Relaxed structures from a DFT study of antisite disorder in Al3Ti (I4/mmm); D022 structure, long-range order parameter 0.89, where 1 is ordered and 0 random

They can include metastable forms, forms that only their symmetry keeps from distorting, and reference structures, such as a clean host or a free molecule. Many lattices were held, and may come from another functional. Learned potentials proposed many of the starting structures, and made any amorphous part.

A periodic cell (144 Al and 48 Ti atoms), relaxed in PBEsol with the lattice free:
192
Lattice="-7.7117 7.6974 -8.4668 3.8604 11.54 8.4573 11.5689 3.8547 -8.4625" pbc="T T T"
Ti 1.945 9.632 -12.734
Ti 5.778 9.641 -12.725
Al 0.002 11.511 -12.7
Al 3.853 11.549 -12.731
Ti 5.773 13.455 -12.695
Ti 5.778 17.28 -12.652
Al 1.934 7.685 -10.586
Al 5.777 7.691 -10.593
Al 0.008 9.617 -10.587
Al 3.85 9.614 -10.59
Al 7.723 9.636 -10.58
Al -1.909 11.529 -10.589
Al 1.922 11.532 -10.593
Al 5.764 11.533 -10.574
Al 3.824 13.445 -10.588
Al 7.712 13.42 -10.577
Al -0.013 13.457 -10.575
Al 5.717 15.369 -10.588
Al 9.596 5.795 -8.471
Ti -3.83 7.7 -8.468
Ti -0.001 7.695 -8.471
Ti 7.701 7.712 -8.482
Al -5.753 9.64 -8.473
Al -1.909 9.608 -8.483
Al 1.919 9.608 -8.464
Al 5.783 9.617 -8.457
Ti 3.831 11.51 -8.477
Ti -3.831 11.561 -8.467
Al 1.936 13.45 -8.47
Al 5.724 13.438 -8.457
Ti 3.818 15.394 -8.48
Al 7.66 15.39 -8.483
Al 5.732 17.354 -8.487
Ti 7.736 19.229 -8.497
Al 1.943 5.776 -8.421
Al 5.768 5.782 -8.425
Ti 3.86 7.689 -8.447
Al 9.64 9.637 -8.4
Ti 0.016 11.534 -8.444
Ti 7.716 11.532 -8.431
Al 9.665 13.459 -8.42
Ti -0.003 15.387 -8.428
Al 9.584 3.847 -6.355
Al -3.837 5.767 -6.354
Al 7.688 5.781 -6.362
Al 9.619 7.708 -6.359
Al -1.908 11.513 -6.373
Al 0.081 13.468 -6.355
Al 3.838 13.455 -6.364
Al 7.636 13.452 -6.359
Al 5.711 15.405 -6.363
Al 9.682 15.444 -6.391
Al 3.838 17.344 -6.376
Al 7.705 17.376 -6.375
Al 5.767 19.248 -6.389
Al 9.676 19.23 -6.379
Al 7.729 21.118 -6.367
Al 5.786 3.834 -6.349
Al 0.005 5.781 -6.345
Ti 3.861 5.777 -6.306
Al 11.553 5.812 -6.347
Al -5.729 7.695 -6.344
Al -1.929 7.709 -6.344
Al 1.929 7.701 -6.332
Al 5.789 7.718 -6.342
Al -3.851 9.633 -6.345
Al 0.019 9.61 -6.336
Al 3.847 9.596 -6.335
Al 7.713 9.642 -6.344
Al 11.561 9.612 -6.339
Al 1.942 11.524 -6.343
Al 5.746 11.524 -6.35
Ti 9.655 11.598 -6.309
Ti -1.918 15.369 -6.303
Al 1.952 15.412 -6.343
Ti 9.619 5.76 -4.263
Al 7.691 11.548 -4.273
Al 11.588 11.534 -4.259
Ti 5.75 13.493 -4.256
Al 0.045 15.419 -4.285
Al 7.667 15.41 -4.288
Al 11.615 15.433 -4.255
Ti 5.786 17.323 -4.288
Ti 9.628 17.299 -4.296
Al 0.027 19.235 -4.255
Ti 1.948 21.127 -4.251
Al -0.003 3.834 -4.235
Al 3.856 3.826 -4.226
Ti -1.909 5.769 -4.236
Ti 1.915 5.774 -4.22
Ti 5.8 5.769 -4.232
Al -3.839 7.689 -4.227
Al -0.011 7.729 -4.222
Al 3.86 7.702 -4.21
Al 7.706 7.72 -4.234
Al 11.552 7.689 -4.237
Ti 1.94 9.625 -4.219
Ti 5.77 9.637 -4.225
Ti 9.626 9.62 -4.242
Ti -1.932 9.652 -4.209
Al -3.892 11.525 -4.2
Al 0.067 11.534 -4.234
Al 3.863 11.543 -4.225
Al -1.89 13.458 -4.233
Ti 1.983 13.467 -4.227
Al 9.657 13.489 -4.232
Al 3.857 15.419 -4.23
Ti 1.967 17.349 -4.239
Al 3.883 19.243 -4.241
Al 7.721 19.239 -4.241
Al 7.705 17.318 -2.156
Al 3.873 1.932 -2.124
Al 0.003 1.973 -2.12
Al 1.939 3.834 -2.118
Al -1.941 3.864 -2.114
Al -0.009 5.757 -2.098
Ti 3.875 5.761 -2.127
Al -1.909 7.693 -2.11
Al 1.935 7.696 -2.094
Al 5.788 7.701 -2.115
Al 9.627 7.695 -2.119
Al 0.014 9.613 -2.102
Al 3.88 9.618 -2.103
Al 7.675 9.633 -2.122
Al 11.555 9.63 -2.128
Al -1.886 11.512 -2.097
Al 1.954 11.537 -2.115
Al 5.777 11.545 -2.12
Al 9.621 11.51 -2.102
Al 13.47 11.539 -2.128
Al -3.891 13.495 -2.125
Al 0.073 13.488 -2.128
Al 3.871 13.48 -2.119
Al 7.659 13.483 -2.132
Al 11.59 13.468 -2.122
Al -1.896 15.441 -2.099
Al 1.968 15.412 -2.134
Al 5.775 15.427 -2.132
Al 13.455 15.409 -2.133
Al 9.64 15.455 -2.12
Al -3.863 17.263 -2.137
Al 0.048 17.31 -2.136
Al 3.87 17.33 -2.122
Al 11.568 17.341 -2.141
Al -1.871 19.233 -2.125
Al 1.945 19.245 -2.132
Al -1.898 13.483 -0.063
Al -0.001 0.025 -0.003
Ti -0.016 3.834 0
Al 1.928 5.741 -0.025
Al 5.782 5.783 0.013
Ti 0.004 7.693 0.045
Ti 3.881 7.66 0.021
Al 1.946 9.64 0.002
Al 9.624 9.631 0.007
Ti 0.023 11.568 -0.016
Ti 3.867 11.559 0.002
Ti 7.719 11.581 -0.036
Ti 11.514 11.565 -0.025
Al 13.482 13.44 -0.015
Al 1.955 13.483 -0.01
Al 5.773 13.477 -0.004
Al 9.638 13.478 -0.029
Ti 0.034 15.388 -0.033
Ti 3.864 15.403 -0.005
Ti 7.723 15.397 -0.021
Ti 11.55 15.38 -0.042
Al -1.89 17.304 -0.008
Al 1.942 17.313 -0.008
Al 5.799 9.617 0.052
Al 1.923 3.847 2.121
Al 3.817 5.748 2.131
Al 1.936 7.672 2.146
Al 0.082 9.636 2.108
Al 3.866 9.625 2.119
Al 7.715 9.628 2.115
Al 5.788 11.549 2.102
Al 1.954 11.563 2.116
Al 9.624 11.551 2.101
Al 0.034 13.486 2.098
Al 3.874 13.475 2.114
Al 7.714 13.473 2.117
Al 11.553 13.461 2.088
Al 1.954 15.394 2.114
Al 5.787 15.381 2.122
Al 3.856 7.694 4.2
Ti 5.777 9.64 4.231
Ti 1.962 13.471 4.243
Al 0.007 15.386 4.219
Ti 1.956 9.649 4.265
Al 3.851 11.545 4.25
Ti 5.771 13.416 4.254

A periodic cell (144 Al and 48 Ti atoms), relaxed in PBEsol with the lattice free:
192
Lattice="13.5027 -1.9299 -4.2231 -1.9282 5.7805 -12.6628 5.7836 13.4898 4.2221" pbc="T T T"
Al 9.658 3.836 -14.781
Al 7.744 5.761 -14.816
Al 11.556 5.765 -14.776
Al 9.666 7.684 -14.762
Al 13.489 7.687 -14.775
Al 7.723 3.841 -12.68
Al 11.558 3.849 -12.657
Al 1.922 5.777 -12.67
Ti 5.809 5.77 -12.704
Al 3.895 7.727 -12.672
Al 7.731 7.689 -12.666
Ti 5.828 9.632 -12.695
Ti 9.642 9.632 -12.665
Al 11.576 11.547 -12.658
Ti 13.452 13.533 -12.691
Al 15.453 15.383 -12.663
Ti 9.632 5.76 -12.649
Al 11.551 7.674 -12.645
Ti 13.452 9.573 -12.645
Al 11.568 1.938 -10.559
Al 5.795 3.848 -10.566
Al 3.908 5.784 -10.565
Al 5.81 7.712 -10.559
Al 3.885 9.628 -10.561
Al 15.415 9.639 -10.577
Al 5.814 11.55 -10.56
Al 9.639 11.557 -10.554
Al 13.477 11.556 -10.581
Al 7.723 13.482 -10.571
Al 11.563 13.481 -10.567
Al 15.42 13.483 -10.586
Al 9.646 15.393 -10.573
Al 13.503 15.409 -10.566
Al 11.576 17.315 -10.6
Al 9.632 3.844 -10.537
Al 13.498 3.847 -10.547
Al -0.045 5.781 -10.548
Al 7.716 5.775 -10.541
Al 11.555 5.77 -10.528
Al 1.936 7.75 -10.548
Al 9.634 7.697 -10.529
Al 13.483 7.703 -10.533
Al 7.735 9.627 -10.546
Al 11.549 9.627 -10.538
Al 1.935 11.531 -10.523
Al 3.876 13.463 -10.533
Ti 0.007 3.871 -8.472
Ti 3.836 3.876 -8.47
Al 1.923 5.784 -8.461
Ti 1.917 13.475 -8.472
Al 9.651 13.498 -8.46
Al 13.492 13.502 -8.458
Al 17.351 13.501 -8.452
Ti 3.897 15.423 -8.452
Ti 7.713 15.398 -8.465
Ti 11.581 15.423 -8.471
Ti 15.423 15.405 -8.453
Al 9.665 17.323 -8.468
Al 5.775 1.947 -8.435
Al 9.655 1.928 -8.397
Al 13.493 1.919 -8.428
Ti 7.702 3.855 -8.412
Ti 11.572 3.863 -8.407
Al 5.78 5.785 -8.442
Al 9.628 5.772 -8.411
Al 13.526 5.788 -8.445
Ti 0.008 7.699 -8.443
Ti 3.839 7.704 -8.446
Ti 7.733 7.707 -8.37
Ti 15.387 7.786 -8.425
Al 1.924 9.638 -8.419
Al 5.795 9.621 -8.434
Al 9.637 9.644 -8.416
Al 13.487 9.653 -8.428
Ti 3.9 11.52 -8.436
Ti 7.728 11.562 -8.425
Ti 11.57 11.557 -8.398
Ti 15.414 11.568 -8.439
Al 5.795 13.478 -8.444
Al 5.78 17.313 -8.447
Ti 3.854 19.244 -8.437
Ti 11.561 7.708 -8.344
Al 3.851 13.494 -6.364
Al 9.679 0.021 -6.295
Al 3.826 1.931 -6.332
Al 7.705 1.925 -6.301
Ti 11.611 1.973 -6.323
Al 5.751 3.838 -6.332
Al 9.629 3.817 -6.337
Al 1.921 3.857 -6.335
Al 13.549 3.859 -6.324
Al 11.642 5.75 -6.312
Al 3.84 5.775 -6.31
Al 7.637 5.765 -6.332
Al 1.914 7.711 -6.296
Al 5.757 7.713 -6.291
Al 9.637 7.689 -6.326
Al 13.535 7.675 -6.315
Al 3.847 9.649 -6.294
Al 7.665 9.654 -6.315
Al 11.584 9.656 -6.326
Al 15.479 9.666 -6.332
Al 5.785 11.595 -6.327
Al 9.637 11.645 -6.32
Al 13.507 11.649 -6.323
Al 17.357 11.597 -6.316
Al 7.707 13.521 -6.329
Al 11.571 13.527 -6.321
Al 15.436 13.525 -6.316
Al 5.777 15.414 -6.339
Al 9.648 15.422 -6.346
Al 13.504 15.422 -6.322
Al 3.853 17.332 -6.335
Al 7.716 17.3 -6.336
Al 11.59 -0.006 -4.259
Ti 7.716 0.001 -4.225
Ti 1.952 1.918 -4.198
Ti 5.713 1.943 -4.193
Ti 9.708 1.939 -4.238
Ti 13.504 1.917 -4.228
Al 7.684 3.799 -4.228
Al 3.838 3.859 -4.231
Al 11.632 3.851 -4.227
Ti 1.905 5.74 -4.237
Ti 5.792 5.731 -4.224
Al 9.589 5.752 -4.215
Ti 13.59 5.756 -4.214
Al 11.638 7.633 -4.222
Ti 3.836 7.716 -4.201
Al 7.625 7.722 -4.224
Al 15.465 7.696 -4.218
Al 9.651 9.609 -4.224
Ti 5.784 9.701 -4.219
Al 13.496 9.684 -4.218
Al 3.848 11.595 -4.233
Al 7.709 11.612 -4.221
Al 11.54 11.649 -4.208
Al 15.454 11.592 -4.2
Ti 5.764 13.511 -4.225
Ti 9.628 13.548 -4.205
Ti 13.492 13.51 -4.189
Ti 17.357 13.516 -4.198
Al 7.7 15.43 -4.216
Al 5.816 -0.017 -2.148
Al 0.005 1.931 -2.108
Al 7.719 1.923 -2.148
Al 3.847 1.953 -2.102
Al 1.919 3.846 -2.11
Al 5.783 3.837 -2.105
Al 9.672 3.8 -2.114
Al 13.508 3.829 -2.111
Al 3.856 5.759 -2.133
Al 7.653 5.761 -2.111
Al 11.637 5.75 -2.12
Al 15.442 5.752 -2.09
Al 1.944 7.7 -2.126
Al 5.767 7.704 -2.15
Al 9.638 7.676 -2.115
Al 13.53 7.657 -2.131
Al 7.653 9.647 -2.124
Al 11.578 9.634 -2.122
Al 15.485 9.633 -2.119
Al 3.869 9.651 -2.128
Al 5.772 11.604 -2.111
Al 9.615 11.631 -2.118
Al 13.518 11.633 -2.089
Al 17.388 11.564 -2.114
Al 7.688 13.518 -2.11
Al 11.547 13.517 -2.084
Al 5.781 15.445 -2.104
Ti 7.719 7.685 -0.063
Ti 11.571 7.706 -0.093
Al 1.913 1.935 0.002
Ti 3.853 3.872 0.006
Al 1.953 5.771 0.004
Al 5.793 5.766 0.008
Al 9.654 5.769 -0.019
Ti 3.868 7.688 0.003
Al 5.787 9.622 0
Al 9.617 9.612 -0.03
Al 13.49 9.638 -0.035
Ti 11.521 11.511 -0.04
Ti 15.465 11.494 -0.031
Ti 3.88 11.552 0.001
Ti 7.728 11.566 -0.007
Al 5.784 13.496 0.004
Al 9.634 13.483 0.032
Al 3.875 9.619 2.122
Al 7.717 9.609 2.094
Al 5.79 11.54 2.101
Al 9.637 11.498 2.088
Al 7.663 13.485 2.103

A periodic cell (144 Al and 48 Ti atoms), relaxed in PBEsol with the lattice free:
192
Lattice="-1.9221 -13.4858 -4.2299 13.4664 -1.9264 -4.2353 5.7706 -5.7856 12.7066" pbc="T T T"
Al 9.616 -15.417 -6.345
Al 7.699 -13.477 -6.35
Ti 11.578 -13.521 -6.284
Ti 9.674 -11.576 -6.323
Al 11.542 -9.592 -6.334
Al 7.683 -15.426 -4.251
Al 7.704 -11.544 -4.265
Al 11.546 -11.52 -4.268
Al 11.544 -15.431 -4.199
Ti 1.933 -13.499 -4.232
Ti 5.774 -13.486 -4.232
Ti 9.627 -13.49 -4.229
Al 3.855 -11.57 -4.242
Ti 5.752 -9.622 -4.203
Ti 9.621 -9.611 -4.238
Al 7.7 -7.719 -4.242
Al 11.542 -7.675 -4.241
Ti 9.609 -5.779 -4.231
Ti 13.45 -5.755 -4.244
Al 11.528 -3.86 -4.233
Ti 13.467 -1.94 -4.202
Al 3.862 -5.726 -2.154
Al 11.537 -17.41 -2.115
Al 13.488 -15.464 -2.103
Al 5.79 -15.414 -2.119
Al 9.581 -15.432 -2.125
Al 0.014 -13.581 -2.121
Al 3.862 -13.508 -2.113
Al 7.687 -13.467 -2.114
Al 11.508 -13.446 -2.085
Al 1.959 -11.583 -2.135
Al 5.771 -11.568 -2.111
Al 9.623 -11.534 -2.103
Al 13.469 -11.509 -2.123
Al 3.85 -9.676 -2.109
Al 7.694 -9.658 -2.11
Al -0.007 -9.574 -2.1
Al 11.536 -9.623 -2.125
Al 1.89 -7.682 -2.122
Al 5.823 -7.72 -2.115
Al 9.615 -7.714 -2.109
Al 13.451 -7.685 -2.119
Al 7.717 -5.778 -2.108
Al 11.525 -5.787 -2.11
Al 13.44 -3.857 -2.091
Al 5.8 -3.841 -2.139
Al 9.629 -3.848 -2.112
Al 7.713 -1.911 -2.121
Al 9.598 -17.375 0.013
Al 13.499 -17.381 0.016
Ti 3.873 -15.432 -0.002
Ti 7.683 -15.424 -0.005
Al 11.532 -15.447 0.014
Al 1.949 -13.556 -0.005
Al 5.777 -13.494 0.002
Al 9.591 -13.478 0.002
Al 13.485 -13.463 -0.029
Al 0.03 -11.565 0.02
Ti 3.831 -11.592 -0.004
Ti 7.696 -11.562 0.028
Ti 11.538 -11.546 0.017
Al 5.772 -9.667 -0.005
Al 1.94 -9.588 -0.007
Al 9.614 -9.646 0.032
Al 13.465 -9.619 -0.004
Al 3.871 -7.652 -0.014
Ti 7.712 -7.727 0.014
Ti 11.51 -7.717 0.033
Ti 0.007 -7.632 0.006
Al 9.607 -5.774 -0.002
Al 13.452 -5.806 0.001
Al 1.904 -5.721 -0.023
Al 5.817 -5.744 -0.012
Ti 11.535 -3.869 0.036
Ti 15.375 -3.885 0.032
Ti 3.858 -3.839 -0.044
Ti 7.702 -3.833 -0.022
Al 1.932 -1.94 -0.017
Al 5.785 -1.923 -0.019
Al 13.501 -19.282 2.135
Al 7.687 -17.35 2.119
Al 11.564 -17.378 2.131
Al 15.391 -17.376 2.122
Al 1.938 -15.446 2.123
Al 5.768 -15.438 2.121
Al 9.572 -15.421 2.125
Al 13.541 -15.415 2.123
Al 3.84 -13.517 2.114
Al 7.669 -13.506 2.133
Al 11.555 -13.453 2.124
Al 15.399 -13.471 2.102
Al 1.956 -11.561 2.127
Al 5.766 -11.603 2.13
Al 9.6 -11.615 2.121
Al 13.483 -11.557 2.108
Al 3.857 -9.665 2.11
Al 7.633 -9.651 2.092
Al 11.577 -9.641 2.114
Al 15.38 -9.623 2.107
Al 1.893 -7.667 2.109
Al 5.824 -7.684 2.134
Al 9.598 -7.674 2.125
Al 13.463 -7.702 2.125
Al 7.69 -5.758 2.117
Al 11.529 -5.796 2.133
Al 15.405 -5.8 2.12
Al 3.848 -5.706 2.113
Al 9.606 -3.87 2.117
Al 1.904 -3.836 2.108
Al 5.793 -3.841 2.096
Al 3.865 -1.947 2.114
Ti 5.757 -17.356 4.247
Ti 9.641 -17.322 4.222
Ti 13.477 -17.328 4.235
Al 7.681 -15.436 4.249
Al 11.556 -15.41 4.222
Ti 1.929 -13.492 4.211
Ti 9.626 -13.543 4.229
Ti 13.471 -13.498 4.195
Ti 17.298 -13.456 4.225
Al 3.847 -11.585 4.249
Al 15.37 -11.548 4.232
Ti 1.944 -9.613 4.178
Ti 5.746 -9.624 4.22
Al 9.614 -9.631 4.229
Ti 17.298 -9.633 4.229
Al 3.843 -7.688 4.211
Al 15.384 -7.718 4.24
Ti 1.938 -5.782 4.202
Ti 5.746 -5.762 4.194
Ti 9.609 -5.768 4.238
Ti 13.48 -5.794 4.245
Al 7.694 -3.859 4.233
Al 3.848 -3.843 4.231
Al 11.563 -19.262 4.253
Al 15.397 -19.281 4.334
Ti 17.31 -17.372 4.294
Al 3.829 -15.44 4.254
Al 15.4 -15.425 4.281
Ti 5.743 -13.542 4.251
Al 7.668 -11.601 4.291
Al 11.549 -11.602 4.256
Ti 13.439 -9.634 4.255
Al 7.674 -7.695 4.273
Al 11.551 -7.666 4.256
Al 15.389 -13.483 6.339
Al 5.757 -11.56 6.343
Al 13.465 -11.582 6.347
Al 17.295 -11.546 6.345
Al 3.839 -9.623 6.34
Ti 7.724 -9.627 6.328
Al 5.756 -7.708 6.33
Al 3.845 -5.793 6.342
Al 7.673 -5.773 6.337
Al 11.545 -5.769 6.346
Al 5.764 -3.861 6.347
Al 9.635 -19.245 6.352
Al 3.826 -17.367 6.368
Al 7.699 -17.337 6.37
Al 11.556 -17.327 6.367
Al 5.759 -15.448 6.384
Al 9.619 -15.422 6.363
Al 13.487 -15.424 6.356
Al 3.828 -13.487 6.367
Al 7.679 -13.518 6.354
Al 11.553 -13.52 6.351
Al 9.627 -11.61 6.402
Al 11.561 -9.637 6.409
Al 15.375 -9.641 6.35
Al 9.63 -7.665 6.396
Al 13.478 -7.693 6.351
Al 17.302 -7.713 6.369
Al 5.778 -9.624 8.398
Ti 7.666 -7.68 8.435
Al 5.776 -17.366 8.518
Ti 7.7 -15.411 8.523
Al 5.749 -13.472 8.477
Al 9.621 -13.501 8.499
Ti 7.685 -11.569 8.46
Ti 11.57 -11.616 8.484
Ti 9.633 -9.606 8.521
Al 13.466 -9.648 8.48
Ti 11.589 -7.659 8.464
Ti 15.37 -7.74 8.463
Al 5.745 -5.785 8.466
Al 9.635 -5.755 8.47
Ti 3.851 -3.885 8.463
Al 5.741 -11.52 10.577
Al 7.676 -9.614 10.557
Al 5.75 -7.71 10.583
Al 9.631 -7.691 10.564
Al 7.694 -5.766 10.593
